Relaxed structures: Pm-3m PbTiO3(100) on R-3m YOF(0001)

5 cells of PbTiO3(100) on 6 of YOF(0001), with [010] along [1-210]; the film is strained by +0.1% and −3.6% in the plane and +1.7% along its normal. The learned potential PET-MAD placed the film on the substrate, for up to three pairs of terminations. DFT then relaxed up to 6 Å on each side of the interface, with the rest of the substrate held and the rest of the film rigid, and the same atoms of each slab alone.

The interface (36 F, 111 O, 25 Pb, 25 Ti and 36 Y atoms), relaxed in r2SCAN+rVV10:
233
Lattice="3.786 0 0 0 19.6728 0 0 0 51.2" pbc="T T F"
F 1.896 1.097 6.738
F 0.003 4.375 6.738
F 1.896 7.654 6.738
F 0.003 10.933 6.738
F 1.896 14.212 6.738
F 0.003 17.491 6.738
Y 0 2.186 7.801
Y 1.893 5.464 7.801
Y 0 8.743 7.801
Y 1.893 12.022 7.801
Y 0 15.301 7.801
Y 1.893 18.579 7.801
O 0.002 0 8.372
O 1.895 3.279 8.372
O 0.002 6.558 8.372
O 1.895 9.836 8.372
O 0.002 13.115 8.372
O 1.895 16.394 8.372
O 0.001 2.186 10.057
O 1.894 5.465 10.057
O 0.001 8.744 10.057
O 1.894 12.023 10.057
O 0.001 15.302 10.057
O 1.894 18.58 10.057
Y 3.785 0.001 10.619
Y 1.892 3.279 10.619
Y 3.785 6.558 10.619
Y 1.892 9.837 10.619
Y 3.785 13.116 10.619
Y 1.892 16.395 10.619
F 1.893 1.093 11.679
F 0 4.372 11.679
F 1.893 7.651 11.679
F 0 10.929 11.679
F 1.893 14.208 11.679
F 0 17.487 11.679
F 0 0 13.035
F 1.893 3.279 13.035
F 0 6.558 13.035
F 1.893 9.836 13.035
F 0 13.115 13.035
F 1.893 16.394 13.035
Y 1.893 1.093 14.081
Y 0 4.372 14.081
Y 1.893 7.651 14.081
Y 0 10.929 14.081
Y 1.893 14.208 14.081
Y 0 17.487 14.081
O 0 2.186 14.637
O 1.893 5.465 14.637
O 0 8.743 14.637
O 1.893 12.022 14.637
O 0 15.301 14.637
O 1.893 18.58 14.637
O 1.893 1.093 16.354
O 0 4.372 16.354
O 1.893 7.651 16.354
O 0 10.929 16.354
O 1.893 14.208 16.354
O 0 17.487 16.354
Y 0 2.186 16.91
Y 1.893 5.465 16.91
Y 0 8.743 16.91
Y 1.893 12.022 16.91
Y 0 15.301 16.91
Y 1.893 18.58 16.91
F 0 0 17.956
F 1.893 3.279 17.956
F 0 6.558 17.956
F 1.893 9.836 17.956
F 0 13.115 17.956
F 1.893 16.394 17.956
F 0 2.175 19.289
F 1.893 5.482 19.297
F 0 8.753 19.332
F 1.893 18.553 19.324
F 1.893 12.058 19.377
F 0 15.272 19.361
Y 1.893 3.276 20.309
Y 0 6.527 20.349
Y 0 19.655 20.348
Y 1.893 9.861 20.364
Y 1.892 16.39 20.421
Y 0 13.142 20.481
O 1.893 1.092 20.874
O 0 4.366 20.867
O 1.893 7.635 20.921
O 3.785 17.463 20.949
O 0 10.938 20.964
O 1.893 14.241 21.066
O 1.893 3.299 22.525
O 0 6.488 22.633
O 1.893 9.803 22.603
O 0.001 19.659 22.573
O 1.892 16.534 22.726
O 0 13.075 22.763
Y 1.893 1.167 23.116
Y 1.893 7.633 23.112
Y 0 4.296 23.162
Y 0 10.865 23.225
Y 3.785 17.553 23.215
Y 1.893 14.244 23.373
F 0.001 2.162 24.034
F 0 8.681 24.118
F 3.785 15.408 24.148
F 1.894 5.177 24.314
F 1.894 11.826 24.325
F 1.895 18.979 24.459
O 1.894 13.978 25.856
O 0.002 4.117 26.09
O 1.895 1.814 26.253
O 0.001 11.935 26.302
Ti 1.894 4.501 26.409
Ti 1.894 12.219 26.379
Ti 1.895 0.013 26.474
O 1.895 10.039 26.536
O 0.002 19.52 26.464
O 1.895 6.241 26.607
O 1.895 17.578 26.588
O 0.003 8.075 26.701
Ti 1.897 8.219 26.818
O 0.002 15.663 26.812
Ti 1.896 15.788 26.751
Pb 0.001 2.243 27.84
O 1.895 4.063 28.224
Pb 0.002 10.332 28.157
O 1.895 12.154 28.303
O 1.895 0.052 28.432
Pb 0.002 17.927 28.369
Pb 0.002 6.194 28.649
O 1.895 8.097 28.628
O 1.895 15.654 28.616
Pb 0.002 14.004 28.703
Ti 1.894 0.268 30.427
O 0.002 4.062 30.401
O 1.895 5.994 30.439
O 0.003 0.085 30.504
O 1.896 2.116 30.497
Ti 1.895 4.091 30.51
O 0.002 11.908 30.46
O 1.895 17.817 30.515
O 0.003 7.923 30.581
Ti 1.895 8.167 30.565
O 1.895 10.001 30.583
Ti 1.895 12.013 30.577
O 1.895 13.86 30.604
O 0.002 15.766 30.564
Ti 1.895 16.005 30.574
O 1.895 0.174 32.498
Pb 0.002 2.141 32.498
O 1.895 4.109 32.498
Pb 0.002 6.076 32.498
O 1.895 8.043 32.498
Pb 0.002 10.01 32.498
O 1.895 11.978 32.498
Pb 0.002 13.945 32.498
O 1.895 15.912 32.498
Pb 0.002 17.88 32.498
O 0.002 0.174 34.496
Ti 1.895 0.174 34.496
O 1.895 2.141 34.496
O 0.002 4.109 34.496
Ti 1.895 4.109 34.496
O 1.895 6.076 34.496
O 0.002 8.043 34.496
Ti 1.895 8.043 34.496
O 1.895 10.01 34.496
O 0.002 11.978 34.496
Ti 1.895 11.978 34.496
O 1.895 13.945 34.496
O 0.002 15.912 34.496
Ti 1.895 15.912 34.496
O 1.895 17.88 34.496
O 1.895 0.174 36.494
Pb 0.002 2.141 36.494
O 1.895 4.109 36.494
Pb 0.002 6.076 36.494
O 1.895 8.043 36.494
Pb 0.002 10.01 36.494
O 1.895 11.978 36.494
Pb 0.002 13.945 36.494
O 1.895 15.912 36.494
Pb 0.002 17.88 36.494
O 0.002 0.174 38.493
Ti 1.895 0.174 38.493
O 1.895 2.141 38.493
O 0.002 4.109 38.493
Ti 1.895 4.109 38.493
O 1.895 6.076 38.493
O 0.002 8.043 38.493
Ti 1.895 8.043 38.493
O 1.895 10.01 38.493
O 0.002 11.978 38.493
Ti 1.895 11.978 38.493
O 1.895 13.945 38.493
O 0.002 15.912 38.493
Ti 1.895 15.912 38.493
O 1.895 17.88 38.493
O 1.897 0.087 40.483
Pb 3.781 2.32 40.457
O 1.897 4.022 40.483
Pb 3.781 6.254 40.457
O 1.897 7.957 40.483
Pb 3.781 10.189 40.457
O 1.897 11.891 40.483
Pb 3.781 14.123 40.457
O 1.897 15.826 40.483
Pb 3.781 18.058 40.457
Ti 1.893 0.289 42.529
O 1.896 2.08 42.5
O 0.003 3.926 42.516
Ti 1.893 4.223 42.529
O 1.896 6.014 42.5
O 0.003 7.86 42.516
Ti 1.893 8.158 42.529
O 1.896 9.949 42.5
O 0.003 11.795 42.516
Ti 1.893 12.093 42.529
O 1.896 13.883 42.5
O 0.003 15.729 42.516
Ti 1.893 16.027 42.529
O 1.896 17.818 42.5
O 0.003 19.664 42.516
O 1.893 0.038 44.432
Pb 0.002 2.544 44.446
O 1.893 3.973 44.432
Pb 0.002 6.479 44.446
O 1.893 7.907 44.432
Pb 0.002 10.413 44.446
O 1.893 11.842 44.432
Pb 0.002 14.348 44.446
O 1.893 15.776 44.432
Pb 0.002 18.282 44.446

The strained slab of Pm-3m PbTiO3(100) alone (75 O, 25 Pb and 25 Ti atoms), relaxed in r2SCAN+rVV10:
125
Lattice="3.786 0 0 0 19.6728 0 0 0 32" pbc="T T F"
O 0.004 0.05 6.984
O 0.004 4.025 7.007
O 0.004 7.93 6.991
O 0.004 11.857 6.991
O 0.004 15.829 7.009
O 1.897 2.08 7.088
O 1.898 13.882 7.094
Ti 1.896 0.287 7.212
Ti 1.894 4.139 7.231
O 1.897 5.991 7.183
Ti 1.895 8.104 7.225
O 1.897 9.926 7.156
Ti 1.895 12.084 7.213
Ti 1.894 15.932 7.231
O 1.897 17.787 7.186
Pb 0.002 17.967 8.803
Pb 0.002 6.15 8.881
Pb 0.002 10.116 8.876
O 1.897 0.164 9.059
Pb 0.002 2.232 9.072
O 1.896 4.009 9.077
O 1.897 7.988 9.071
O 1.897 11.948 9.06
Pb 0.001 14.034 9.077
O 1.896 15.805 9.08
O 0.003 0.098 11.086
Ti 1.896 0.219 11.118
O 1.896 2.079 11.106
O 0.003 3.993 11.072
Ti 1.896 4.187 11.133
O 1.896 6.016 11.119
O 0.003 7.952 11.097
Ti 1.895 8.113 11.112
O 1.896 9.963 11.119
O 0.003 11.902 11.072
Ti 1.895 12.021 11.129
O 1.896 13.882 11.105
O 0.003 15.795 11.08
Ti 1.896 15.994 11.126
O 1.896 17.826 11.125
O 1.896 0.17 13.075
Pb 0.003 2.137 13.075
O 1.896 4.105 13.075
Pb 0.003 6.072 13.075
O 1.896 8.039 13.075
Pb 0.003 10.007 13.075
O 1.896 11.974 13.075
Pb 0.003 13.941 13.075
O 1.896 15.908 13.075
Pb 0.003 17.876 13.075
O 0.003 0.17 15.073
Ti 1.896 0.17 15.073
O 1.896 2.137 15.073
O 0.003 4.105 15.073
Ti 1.896 4.105 15.073
O 1.896 6.072 15.073
O 0.003 8.039 15.073
Ti 1.896 8.039 15.073
O 1.896 10.007 15.073
O 0.003 11.974 15.073
Ti 1.896 11.974 15.073
O 1.896 13.941 15.073
O 0.003 15.908 15.073
Ti 1.896 15.908 15.073
O 1.896 17.876 15.073
O 1.896 0.17 17.071
Pb 0.003 2.137 17.071
O 1.896 4.105 17.071
Pb 0.003 6.072 17.071
O 1.896 8.039 17.071
Pb 0.003 10.007 17.071
O 1.896 11.974 17.071
Pb 0.003 13.941 17.071
O 1.896 15.908 17.071
Pb 0.003 17.876 17.071
O 0.003 0.17 19.07
Ti 1.896 0.17 19.07
O 1.896 2.137 19.07
O 0.003 4.105 19.07
Ti 1.896 4.105 19.07
O 1.896 6.072 19.07
O 0.003 8.039 19.07
Ti 1.896 8.039 19.07
O 1.896 10.007 19.07
O 0.003 11.974 19.07
Ti 1.896 11.974 19.07
O 1.896 13.941 19.07
O 0.003 15.908 19.07
Ti 1.896 15.908 19.07
O 1.896 17.876 19.07
Pb 3.782 2.316 21.034
Pb 3.782 6.25 21.034
Pb 3.782 10.185 21.034
Pb 3.782 14.12 21.034
Pb 3.782 18.054 21.034
O 1.898 0.084 21.061
O 1.898 4.018 21.061
O 1.898 7.953 21.061
O 1.898 11.887 21.061
O 1.898 15.822 21.061
Ti 1.894 0.285 23.106
O 1.897 2.076 23.077
O 0.003 3.922 23.093
Ti 1.894 4.22 23.106
O 1.897 6.01 23.077
O 0.003 7.856 23.093
Ti 1.894 8.154 23.106
O 1.897 9.945 23.077
O 0.003 11.791 23.093
Ti 1.894 12.089 23.106
O 1.897 13.879 23.077
O 0.003 15.725 23.093
Ti 1.894 16.023 23.106
O 1.897 17.814 23.077
O 0.003 19.66 23.093
O 1.894 0.034 25.009
Pb 0.003 2.54 25.023
O 1.894 3.969 25.009
Pb 0.003 6.475 25.023
O 1.894 7.903 25.009
Pb 0.003 10.409 25.023
O 1.894 11.838 25.009
Pb 0.003 14.344 25.023
O 1.894 15.772 25.009
Pb 0.003 18.279 25.023

The interface (36 F, 111 O, 25 Pb, 25 Ti and 36 Y atoms), relaxed in r2SCAN+rVV10:
233
Lattice="3.786 0 0 0 19.6728 0 0 0 51.84" pbc="T T F"
F 1.896 1.097 6.785
F 0.003 4.375 6.785
F 1.896 7.654 6.785
F 0.003 10.933 6.785
F 1.896 14.212 6.785
F 0.003 17.491 6.785
Y 0 2.186 7.847
Y 1.893 5.464 7.847
Y 0 8.743 7.847
Y 1.893 12.022 7.847
Y 0 15.301 7.847
Y 1.893 18.579 7.847
O 0.002 0 8.418
O 1.895 3.279 8.418
O 0.002 6.558 8.418
O 1.895 9.836 8.418
O 0.002 13.115 8.418
O 1.895 16.394 8.418
O 0.001 2.186 10.103
O 1.894 5.465 10.103
O 0.001 8.744 10.103
O 1.894 12.023 10.103
O 0.001 15.302 10.103
O 1.894 18.58 10.103
Y 3.785 0.001 10.666
Y 1.892 3.279 10.666
Y 3.785 6.558 10.666
Y 1.892 9.837 10.666
Y 3.785 13.116 10.666
Y 1.892 16.395 10.666
F 1.893 1.093 11.725
F 0 4.372 11.725
F 1.893 7.651 11.725
F 0 10.929 11.725
F 1.893 14.208 11.725
F 0 17.487 11.725
F 0 0 13.082
F 1.893 3.279 13.082
F 0 6.558 13.082
F 1.893 9.836 13.082
F 0 13.115 13.082
F 1.893 16.394 13.082
Y 1.893 1.093 14.128
Y 0 4.372 14.128
Y 1.893 7.651 14.128
Y 0 10.929 14.128
Y 1.893 14.208 14.128
Y 0 17.487 14.128
O 0 2.186 14.684
O 1.893 5.465 14.684
O 0 8.743 14.684
O 1.893 12.022 14.684
O 0 15.301 14.684
O 1.893 18.58 14.684
O 1.893 1.093 16.401
O 0 4.372 16.401
O 1.893 7.651 16.401
O 0 10.929 16.401
O 1.893 14.208 16.401
O 0 17.487 16.401
Y 0 2.186 16.956
Y 1.893 5.465 16.956
Y 0 8.743 16.956
Y 1.893 12.022 16.956
Y 0 15.301 16.956
Y 1.893 18.58 16.956
F 0 0 18.002
F 1.893 3.279 18.002
F 0 6.558 18.002
F 1.893 9.836 18.002
F 0 13.115 18.002
F 1.893 16.394 18.002
F 0.002 2.193 19.358
F 1.892 5.475 19.371
F 3.785 8.747 19.384
F 1.895 12.016 19.384
F 3.785 15.29 19.372
F 1.891 18.576 19.359
Y 0.001 -0.001 20.396
Y 1.895 3.281 20.402
Y 3.781 6.559 20.426
Y 1.896 9.836 20.442
Y 0 13.112 20.434
Y 1.887 16.394 20.413
O 1.896 1.096 20.951
O 0.002 4.373 20.972
O 1.887 7.65 21.001
O 0.004 10.928 21.011
O 1.893 14.207 20.992
O 3.779 17.486 20.963
O 0.007 0.002 22.63
O 1.895 3.274 22.645
O 3.778 6.544 22.681
O 1.899 9.832 22.703
O 0.002 13.122 22.691
O 1.881 16.409 22.658
Y 1.893 1.09 23.199
Y 0.007 4.343 23.223
Y 1.886 14.234 23.239
Y 3.783 17.511 23.217
Y 1.878 7.628 23.252
Y 0.013 10.93 23.268
F 3.774 2.156 24.239
F 1.894 5.422 24.287
F 3.778 8.727 24.308
F 1.922 12.041 24.309
F 3.737 15.345 24.271
F 1.929 18.606 24.252
Pb 2.703 0.767 27.02
O 0.797 3.321 27.023
O 0.831 7.22 27.026
Pb 2.824 8.717 27.047
O 0.742 11.155 27.013
Pb 2.59 12.61 27.018
O 0.858 15.055 27.042
Pb 2.775 16.489 27.009
O 0.763 18.992 27.028
Pb 2.623 4.805 27.061
O 0.779 1.239 28.922
Ti 0.786 3.044 28.904
Ti 0.827 6.987 28.939
Ti 0.776 10.921 28.945
O 2.668 11.19 28.944
Ti 0.797 18.77 28.931
O 2.685 3.324 28.969
O 0.817 5.184 28.972
O 2.708 7.262 28.962
O 0.769 9.118 28.954
O 0.813 13.039 28.977
Ti 0.822 14.84 28.959
O 2.715 15.128 28.955
O 0.79 16.971 28.963
O 2.679 19.065 28.952
Pb 2.702 1.03 31.007
O 0.795 3.216 30.99
Pb 2.694 4.93 31.009
O 0.803 7.177 30.99
Pb 2.713 8.875 31.023
O 0.786 11.095 30.985
Pb 2.684 12.819 31.022
O 0.81 15.029 30.991
Pb 2.714 16.77 31.019
O 0.787 18.963 30.985
O 0.799 1.177 32.977
Ti 0.799 3.144 32.977
O 2.692 3.144 32.977
O 0.799 5.111 32.977
Ti 0.799 7.079 32.977
O 2.692 7.079 32.977
O 0.799 9.046 32.977
Ti 0.799 11.013 32.977
O 2.692 11.013 32.977
O 0.799 12.98 32.977
Ti 0.799 14.948 32.977
O 2.692 14.948 32.977
O 0.799 16.915 32.977
Ti 0.799 18.882 32.977
O 2.692 18.882 32.977
Pb 2.692 1.177 34.976
O 0.799 3.144 34.976
Pb 2.692 5.111 34.976
O 0.799 7.079 34.976
Pb 2.692 9.046 34.976
O 0.799 11.013 34.976
Pb 2.692 12.98 34.976
O 0.799 14.948 34.976
Pb 2.692 16.915 34.976
O 0.799 18.882 34.976
O 0.799 1.177 36.974
Ti 0.799 3.144 36.974
O 2.692 3.144 36.974
O 0.799 5.111 36.974
Ti 0.799 7.079 36.974
O 2.692 7.079 36.974
O 0.799 9.046 36.974
Ti 0.799 11.013 36.974
O 2.692 11.013 36.974
O 0.799 12.98 36.974
Ti 0.799 14.948 36.974
O 2.692 14.948 36.974
O 0.799 16.915 36.974
Ti 0.799 18.882 36.974
O 2.692 18.882 36.974
Pb 2.692 1.177 38.972
O 0.799 3.144 38.972
Pb 2.692 5.111 38.972
O 0.799 7.079 38.972
Pb 2.692 9.046 38.972
O 0.799 11.013 38.972
Pb 2.692 12.98 38.972
O 0.799 14.948 38.972
Pb 2.692 16.915 38.972
O 0.799 18.882 38.972
O 0.799 1.237 40.928
Ti 0.796 3.071 40.919
O 0.799 5.172 40.928
Ti 0.796 7.005 40.919
O 0.799 9.106 40.928
Ti 0.796 10.94 40.919
O 0.799 13.041 40.928
Ti 0.796 14.874 40.919
O 0.799 16.975 40.928
Ti 0.796 18.809 40.919
O 2.693 3.254 40.963
O 2.693 7.188 40.963
O 2.693 11.123 40.963
O 2.693 15.057 40.963
O 2.693 18.992 40.963
O 0.796 3.213 42.967
O 0.796 7.147 42.967
O 0.796 11.082 42.967
O 0.796 15.017 42.967
O 0.796 18.951 42.967
Pb 2.696 1.04 43.081
Pb 2.696 4.975 43.081
Pb 2.696 8.909 43.081
Pb 2.696 12.844 43.081
Pb 2.696 16.778 43.081
Ti 0.8 3.059 44.816
Ti 0.8 6.993 44.816
Ti 0.8 10.928 44.816
Ti 0.8 14.862 44.816
Ti 0.8 18.797 44.816
O 0.797 1.248 44.897
O 0.797 5.182 44.897
O 0.797 9.117 44.897
O 0.797 13.051 44.897
O 0.797 16.986 44.897
O 2.691 3.247 45.051
O 2.691 7.181 45.051
O 2.691 11.116 45.051
O 2.691 15.05 45.051
O 2.691 18.985 45.051

The strained slab of Pm-3m PbTiO3(100) alone (75 O, 25 Pb and 25 Ti atoms), relaxed in r2SCAN+rVV10:
125
Lattice="3.786 0 0 0 19.6728 0 0 0 32" pbc="T T F"
Pb 2.695 0.791 6.984
O 0.798 3.288 6.997
Pb 2.694 4.726 6.984
O 0.798 7.222 6.997
Pb 2.695 8.661 6.984
O 0.797 11.157 6.997
Pb 2.693 12.595 6.984
O 0.798 15.092 6.997
Pb 2.693 16.531 6.985
O 0.798 19.026 6.997
O 0.796 1.252 8.927
Ti 0.799 3.051 8.902
O 2.691 3.344 8.917
O 0.796 5.187 8.927
Ti 0.799 6.986 8.902
O 2.691 7.278 8.917
O 0.796 9.121 8.927
Ti 0.799 10.92 8.902
O 2.69 11.213 8.917
O 0.796 13.056 8.927
Ti 0.799 14.855 8.901
O 2.691 15.147 8.917
O 0.796 16.991 8.927
Ti 0.799 18.79 8.902
O 2.691 19.082 8.917
Pb 2.695 1.031 10.979
O 0.797 3.236 10.952
Pb 2.695 4.965 10.979
O 0.797 7.171 10.952
Pb 2.695 8.9 10.979
O 0.797 11.106 10.952
Pb 2.694 12.835 10.979
O 0.797 15.04 10.953
Pb 2.695 16.769 10.979
O 0.797 18.975 10.952
O 0.799 1.19 12.94
Ti 0.799 3.157 12.94
O 2.692 3.157 12.94
O 0.799 5.124 12.94
Ti 0.799 7.091 12.94
O 2.692 7.091 12.94
O 0.799 9.059 12.94
Ti 0.799 11.026 12.94
O 2.692 11.026 12.94
O 0.799 12.993 12.94
Ti 0.799 14.961 12.94
O 2.692 14.961 12.94
O 0.799 16.928 12.94
Ti 0.799 18.895 12.94
O 2.692 18.895 12.94
Pb 2.692 1.19 14.938
O 0.799 3.157 14.938
Pb 2.692 5.124 14.938
O 0.799 7.091 14.938
Pb 2.692 9.059 14.938
O 0.799 11.026 14.938
Pb 2.692 12.993 14.938
O 0.799 14.961 14.938
Pb 2.692 16.928 14.938
O 0.799 18.895 14.938
O 0.799 1.19 16.937
Ti 0.799 3.157 16.937
O 2.692 3.157 16.937
O 0.799 5.124 16.937
Ti 0.799 7.091 16.937
O 2.692 7.091 16.937
O 0.799 9.059 16.937
Ti 0.799 11.026 16.937
O 2.692 11.026 16.937
O 0.799 12.993 16.937
Ti 0.799 14.961 16.937
O 2.692 14.961 16.937
O 0.799 16.928 16.937
Ti 0.799 18.895 16.937
O 2.692 18.895 16.937
Pb 2.692 1.19 18.935
O 0.799 3.157 18.935
Pb 2.692 5.124 18.935
O 0.799 7.091 18.935
Pb 2.692 9.059 18.935
O 0.799 11.026 18.935
Pb 2.692 12.993 18.935
O 0.799 14.961 18.935
Pb 2.692 16.928 18.935
O 0.799 18.895 18.935
O 0.799 1.25 20.891
Ti 0.796 3.084 20.882
O 2.692 3.267 20.926
O 0.799 5.185 20.891
Ti 0.796 7.018 20.882
O 2.692 7.201 20.926
O 0.799 9.119 20.891
Ti 0.796 10.953 20.882
O 2.692 11.136 20.926
O 0.799 13.054 20.891
Ti 0.796 14.887 20.882
O 2.692 15.07 20.926
O 0.799 16.988 20.891
Ti 0.796 18.822 20.882
O 2.692 19.005 20.926
O 0.795 3.226 22.93
O 0.795 7.16 22.93
O 0.795 11.095 22.93
O 0.795 15.03 22.93
O 0.795 18.964 22.93
Pb 2.695 1.053 23.044
Pb 2.695 4.988 23.044
Pb 2.695 8.922 23.044
Pb 2.695 12.857 23.044
Pb 2.695 16.791 23.044
Ti 0.799 3.072 24.779
Ti 0.799 7.006 24.779
Ti 0.799 10.941 24.779
Ti 0.799 14.875 24.779
Ti 0.799 18.81 24.779
O 0.796 1.261 24.86
O 0.796 5.195 24.86
O 0.796 9.13 24.86
O 0.796 13.064 24.86
O 0.796 16.999 24.86
O 2.69 3.26 25.014
O 2.69 7.194 25.014
O 2.69 11.129 25.014
O 2.69 15.063 25.014
O 2.69 18.998 25.014
